Relaxed crystal structures

Mg32Nb15AsO72 (P3), relaxed in r2SCAN:
{"group": "P3", "cell": {"a": 10.299, "c": 13.975}, "sites": [["Mg", "1a", 0, 0, 0], ["Mg", "1a", 0, 0, 0.2075], ["Mg", "1a", 0, 0, 0.4983], ["Mg", "1a", 0, 0, 0.7075], ["Mg", "1b", "1/3", "2/3", 0.1757], ["Mg", "1b", "1/3", "2/3", 0.3826], ["Mg", "1b", "1/3", "2/3", 0.675], ["Mg", "1b", "1/3", "2/3", 0.8835], ["Mg", "3d", 0.0005, 0.4988, 0.4979], ["Mg", "3d", 0.0005, 0.5003, 0.7075], ["Mg", "3d", 0.3325, 0.1662, 0.675], ["Mg", "3d", 0.3336, 0.167, 0.8832], ["Mg", "3d", 0.3359, 0.17, 0.1752], ["Mg", "3d", 0.3389, 0.1694, 0.3806], ["Mg", "3d", 0.4991, 0.499, 0.0009], ["Mg", "3d", 0.5029, 0.0066, 0.2112], ["Nb", "1c", "2/3", "1/3", 0.0501], ["Nb", "1c", "2/3", "1/3", 0.5496], ["Nb", "1c", "2/3", "1/3", 0.8337], ["Nb", "3d", 0.1659, 0.3327, 0.3332], ["Nb", "3d", 0.1664, 0.3331, 0.8339], ["Nb", "3d", 0.1656, 0.3338, 0.0504], ["Nb", "3d", 0.1655, 0.8325, 0.549], ["As", "1c", "2/3", "1/3", 0.3402], ["O", "3d", 0.0049, 0.6573, 0.605], ["O", "3d", 0.006, 0.3473, 0.1087], ["O", "3d", 0.0083, 0.1598, 0.6065], ["O", "3d", 0.0078, 0.8477, 0.1069], ["O", "3d", 0.02, 0.8312, 0.4406], ["O", "3d", 0.0213, 0.1886, 0.9416], ["O", "3d", 0.0217, 0.3315, 0.4417], ["O", "3d", 0.0224, 0.6892, 0.9415], ["O", "3d", 0.1524, 0.6605, 0.1074], ["O", "3d", 0.1525, 0.492, 0.6065], ["O", "3d", 0.166, 0.4782, 0.942], ["O", "3d", 0.1667, 0.6884, 0.441], ["O", "3d", 0.1792, 0.5067, 0.2769], ["O", "3d", 0.1811, 0.1744, 0.7756], ["O", "3d", 0.1812, 0.6746, 0.7759], ["O", "3d", 0.1846, 0.0092, 0.2754], ["O", "3d", 0.3247, 0.3188, 0.2754], ["O", "3d", 0.326, 0.0071, 0.7757], ["O", "3d", 0.4935, 0.3191, 0.7752], ["O", "3d", 0.5053, 0.1858, 0.2808], ["O", "3d", 0.5066, 0.16, 0.6047], ["O", "3d", 0.5072, 0.3482, 0.1061], ["O", "3d", 0.5221, 0.1884, 0.9414], ["O", "3d", 0.5299, 0.3387, 0.4358]]}

BiMg32Nb15O72 (P3), relaxed in r2SCAN:
{"group": "P3", "cell": {"a": 10.333, "c": 14.023}, "sites": [["Bi", "1a", 0, 0, 0], ["Mg", "1b", "1/3", "2/3", 0.049], ["Mg", "1b", "1/3", "2/3", 0.3409], ["Mg", "1b", "1/3", "2/3", 0.549], ["Mg", "1b", "1/3", "2/3", 0.8407], ["Mg", "1c", "2/3", "1/3", 0.1663], ["Mg", "1c", "2/3", "1/3", 0.3746], ["Mg", "1c", "2/3", "1/3", 0.6657], ["Mg", "1c", "2/3", "1/3", 0.8738], ["Mg", "3d", 0.166, 0.8324, 0.6658], ["Mg", "3d", 0.1669, 0.3339, 0.3747], ["Mg", "3d", 0.1671, 0.8318, 0.1662], ["Mg", "3d", 0.1676, 0.8319, 0.8736], ["Mg", "3d", 0.3335, 0.1667, 0.5495], ["Mg", "3d", 0.3333, 0.1673, 0.8409], ["Mg", "3d", 0.3344, 0.1667, 0.3419], ["Mg", "3d", 0.3365, 0.17, 0.0486], ["Nb", "1a", 0, 0, 0.2196], ["Nb", "1a", 0, 0, 0.5002], ["Nb", "1a", 0, 0, 0.7158], ["Nb", "3d", 0.0002, 0.5003, 0.4997], ["Nb", "3d", 0.0006, 0.4995, 0.9998], ["Nb", "3d", 0.499, 0.0003, 0.7153], ["Nb", "3d", 0.4999, 0.0004, 0.2157], ["O", "3d", 0.0004, 0.3551, 0.6075], ["O", "3d", 0.0001, 0.6434, 0.1085], ["O", "3d", 0.0145, 0.6722, 0.7717], ["O", "3d", 0.0139, 0.8407, 0.2743], ["O", "3d", 0.0149, 0.1729, 0.7737], ["O", "3d", 0.0148, 0.3407, 0.2731], ["O", "3d", 0.1448, 0.1445, 0.6078], ["O", "3d", 0.145, 0.5001, 0.1078], ["O", "3d", 0.1445, 0.6441, 0.6072], ["O", "3d", 0.1487, 0.0024, 0.1102], ["O", "3d", 0.1585, 0.673, 0.2732], ["O", "3d", 0.1593, 0.4854, 0.7726], ["O", "3d", 0.1731, 0.0143, 0.4425], ["O", "3d", 0.1733, 0.5146, 0.4422], ["O", "3d", 0.1735, 0.6572, 0.9418], ["O", "3d", 0.1884, 0.1736, 0.9415], ["O", "3d", 0.3404, 0.0139, 0.9426], ["O", "3d", 0.3411, 0.3266, 0.4424], ["O", "3d", 0.4854, 0.1588, 0.4425], ["O", "3d", 0.4885, 0.3291, 0.9424], ["O", "3d", 0.5, 0.1448, 0.1082], ["O", "3d", 0.5005, 0.3559, 0.6074], ["O", "3d", 0.5139, 0.1736, 0.7727], ["O", "3d", 0.5148, 0.3415, 0.2736]]}

Mg32Nb15SbO72 (P3), relaxed in r2SCAN:
{"group": "P3", "cell": {"a": 10.318, "c": 14.007}, "sites": [["Mg", "1a", 0, 0, 0], ["Mg", "1a", 0, 0, 0.2077], ["Mg", "1a", 0, 0, 0.4993], ["Mg", "1a", 0, 0, 0.7081], ["Mg", "1b", "1/3", "2/3", 0.0326], ["Mg", "1b", "1/3", "2/3", 0.3244], ["Mg", "1b", "1/3", "2/3", 0.5328], ["Mg", "1b", "1/3", "2/3", 0.8249], ["Mg", "3d", 0, 0.5002, 0.2074], ["Mg", "3d", 0.0008, 0.5003, 0.4993], ["Mg", "3d", 0.0015, 0.5014, 0.7085], ["Mg", "3d", 0.332, 0.1656, 0.5319], ["Mg", "3d", 0.3333, 0.1665, 0.3242], ["Mg", "3d", 0.3329, 0.1675, 0.8263], ["Mg", "3d", 0.3355, 0.1678, 0.0322], ["Mg", "3d", 0.5002, 0.4985, 0.9988], ["Nb", "1c", "2/3", "1/3", 0.1579], ["Nb", "1c", "2/3", "1/3", 0.3737], ["Nb", "1c", "2/3", "1/3", 0.6547], ["Nb", "3d", 0.1662, 0.3332, 0.1578], ["Nb", "3d", 0.166, 0.3329, 0.6583], ["Nb", "3d", 0.1665, 0.833, 0.3738], ["Nb", "3d", 0.1666, 0.3336, 0.8742], ["Sb", "1c", "2/3", "1/3", 0.8692], ["O", "3d", 0.0064, 0.348, 0.6015], ["O", "3d", 0.007, 0.1599, 0.1008], ["O", "3d", 0.008, 0.6604, 0.1008], ["O", "3d", 0.0081, 0.8482, 0.6005], ["O", "3d", 0.0213, 0.1887, 0.7661], ["O", "3d", 0.0221, 0.3336, 0.2662], ["O", "3d", 0.0223, 0.6897, 0.7656], ["O", "3d", 0.0221, 0.8335, 0.2662], ["O", "3d", 0.1522, 0.4923, 0.1007], ["O", "3d", 0.1521, 0.6603, 0.6008], ["O", "3d", 0.1669, 0.4783, 0.7662], ["O", "3d", 0.1666, 0.6887, 0.2662], ["O", "3d", 0.1812, 0.0066, 0.4315], ["O", "3d", 0.1808, 0.1745, 0.9316], ["O", "3d", 0.1813, 0.5067, 0.4317], ["O", "3d", 0.1812, 0.6743, 0.9314], ["O", "3d", 0.3255, 0.0062, 0.9316], ["O", "3d", 0.3258, 0.3188, 0.4316], ["O", "3d", 0.4906, 0.3185, 0.9311], ["O", "3d", 0.4936, 0.1745, 0.432], ["O", "3d", 0.507, 0.3468, 0.6009], ["O", "3d", 0.5079, 0.1596, 0.1013], ["O", "3d", 0.522, 0.3333, 0.2664], ["O", "3d", 0.523, 0.1886, 0.7675]]}

Mg32TaNb15O72 (P3), relaxed in r2SCAN:
{"group": "P3", "cell": {"a": 10.317, "c": 14.008}, "sites": [["Mg", "1a", 0, 0, 0], ["Mg", "1a", 0, 0, 0.2083], ["Mg", "1a", 0, 0, 0.5002], ["Mg", "1a", 0, 0, 0.7082], ["Mg", "1b", "1/3", "2/3", 0.0331], ["Mg", "1b", "1/3", "2/3", 0.325], ["Mg", "1b", "1/3", "2/3", 0.533], ["Mg", "1b", "1/3", "2/3", 0.8249], ["Mg", "3d", 0.0002, 0.5001, 0], ["Mg", "3d", 0.0002, 0.5001, 0.2083], ["Mg", "3d", 0, 0.5001, 0.7082], ["Mg", "3d", 0.333, 0.1663, 0.0328], ["Mg", "3d", 0.3331, 0.1667, 0.3253], ["Mg", "3d", 0.3333, 0.1666, 0.8249], ["Mg", "3d", 0.3339, 0.1671, 0.5329], ["Mg", "3d", 0.5, 0.4994, 0.5], ["Ta", "1c", "2/3", "1/3", 0.3732], ["Nb", "1c", "2/3", "1/3", 0.1578], ["Nb", "1c", "2/3", "1/3", 0.6586], ["Nb", "1c", "2/3", "1/3", 0.8745], ["Nb", "3d", 0.1664, 0.3333, 0.6585], ["Nb", "3d", 0.1666, 0.3332, 0.1586], ["Nb", "3d", 0.1667, 0.3334, 0.3746], ["Nb", "3d", 0.1666, 0.8332, 0.8744], ["O", "3d", 0.0075, 0.1599, 0.6012], ["O", "3d", 0.0075, 0.3478, 0.1014], ["O", "3d", 0.0078, 0.6601, 0.6013], ["O", "3d", 0.0077, 0.8478, 0.1012], ["O", "3d", 0.0219, 0.1887, 0.2665], ["O", "3d", 0.022, 0.3334, 0.7666], ["O", "3d", 0.0219, 0.6887, 0.2665], ["O", "3d", 0.022, 0.8334, 0.7666], ["O", "3d", 0.1523, 0.4924, 0.6012], ["O", "3d", 0.1522, 0.6599, 0.1012], ["O", "3d", 0.1667, 0.4781, 0.2666], ["O", "3d", 0.1667, 0.6887, 0.7666], ["O", "3d", 0.1811, 0.0067, 0.9319], ["O", "3d", 0.181, 0.1743, 0.4319], ["O", "3d", 0.1811, 0.5067, 0.932], ["O", "3d", 0.181, 0.6742, 0.4319], ["O", "3d", 0.3257, 0.0066, 0.4319], ["O", "3d", 0.3257, 0.3189, 0.932], ["O", "3d", 0.4933, 0.1743, 0.9321], ["O", "3d", 0.4933, 0.3186, 0.4322], ["O", "3d", 0.5076, 0.1598, 0.6015], ["O", "3d", 0.5075, 0.3475, 0.1013], ["O", "3d", 0.5224, 0.1888, 0.2669], ["O", "3d", 0.522, 0.3333, 0.7667]]}

Mg32Nb15VO72 (P3), relaxed in r2SCAN:
{"group": "P3", "cell": {"a": 10.303, "c": 13.983}, "sites": [["Mg", "1a", 0, 0, 0], ["Mg", "1a", 0, 0, 0.2081], ["Mg", "1a", 0, 0, 0.4992], ["Mg", "1a", 0, 0, 0.7072], ["Mg", "1b", "1/3", "2/3", 0.032], ["Mg", "1b", "1/3", "2/3", 0.3239], ["Mg", "1b", "1/3", "2/3", 0.5315], ["Mg", "1b", "1/3", "2/3", 0.8239], ["Mg", "3d", 0.3323, 0.1642, 0.5328], ["Mg", "3d", 0.3337, 0.1669, 0.8242], ["Mg", "3d", 0.3345, 0.168, 0.0329], ["Mg", "3d", 0.3387, 0.1677, 0.3238], ["Mg", "3d", 0.499, 0.0002, 0.7068], ["Mg", "3d", 0.5, 0.0022, 0.4979], ["Mg", "3d", 0.4997, 0.4988, 0.2079], ["Mg", "3d", 0.5003, 0.4995, 0.9999], ["Nb", "1c", "2/3", "1/3", 0.1619], ["Nb", "1c", "2/3", "1/3", 0.657], ["Nb", "1c", "2/3", "1/3", 0.8736], ["Nb", "3d", 0.1653, 0.8313, 0.6574], ["Nb", "3d", 0.1655, 0.833, 0.3736], ["Nb", "3d", 0.1661, 0.3329, 0.8737], ["Nb", "3d", 0.1664, 0.3335, 0.1578], ["V", "1c", "2/3", "1/3", 0.374], ["O", "3d", 0.0059, 0.6583, 0.5987], ["O", "3d", 0.007, 0.3473, 0.1006], ["O", "3d", 0.0076, 0.8477, 0.1008], ["O", "3d", 0.0089, 0.1601, 0.6003], ["O", "3d", 0.0213, 0.1887, 0.2664], ["O", "3d", 0.0212, 0.6888, 0.2663], ["O", "3d", 0.0214, 0.8327, 0.7654], ["O", "3d", 0.0222, 0.3329, 0.7654], ["O", "3d", 0.1524, 0.4919, 0.5999], ["O", "3d", 0.1526, 0.6601, 0.1005], ["O", "3d", 0.1662, 0.688, 0.765], ["O", "3d", 0.1667, 0.4779, 0.2659], ["O", "3d", 0.1797, 0.673, 0.4306], ["O", "3d", 0.181, 0.0069, 0.9314], ["O", "3d", 0.1808, 0.5068, 0.9309], ["O", "3d", 0.1846, 0.1752, 0.4318], ["O", "3d", 0.325, 0.0068, 0.4314], ["O", "3d", 0.3258, 0.3191, 0.931], ["O", "3d", 0.493, 0.1742, 0.9307], ["O", "3d", 0.507, 0.1596, 0.5997], ["O", "3d", 0.5067, 0.3208, 0.4277], ["O", "3d", 0.5077, 0.3481, 0.1013], ["O", "3d", 0.5221, 0.3334, 0.765], ["O", "3d", 0.5257, 0.1889, 0.2679]]}
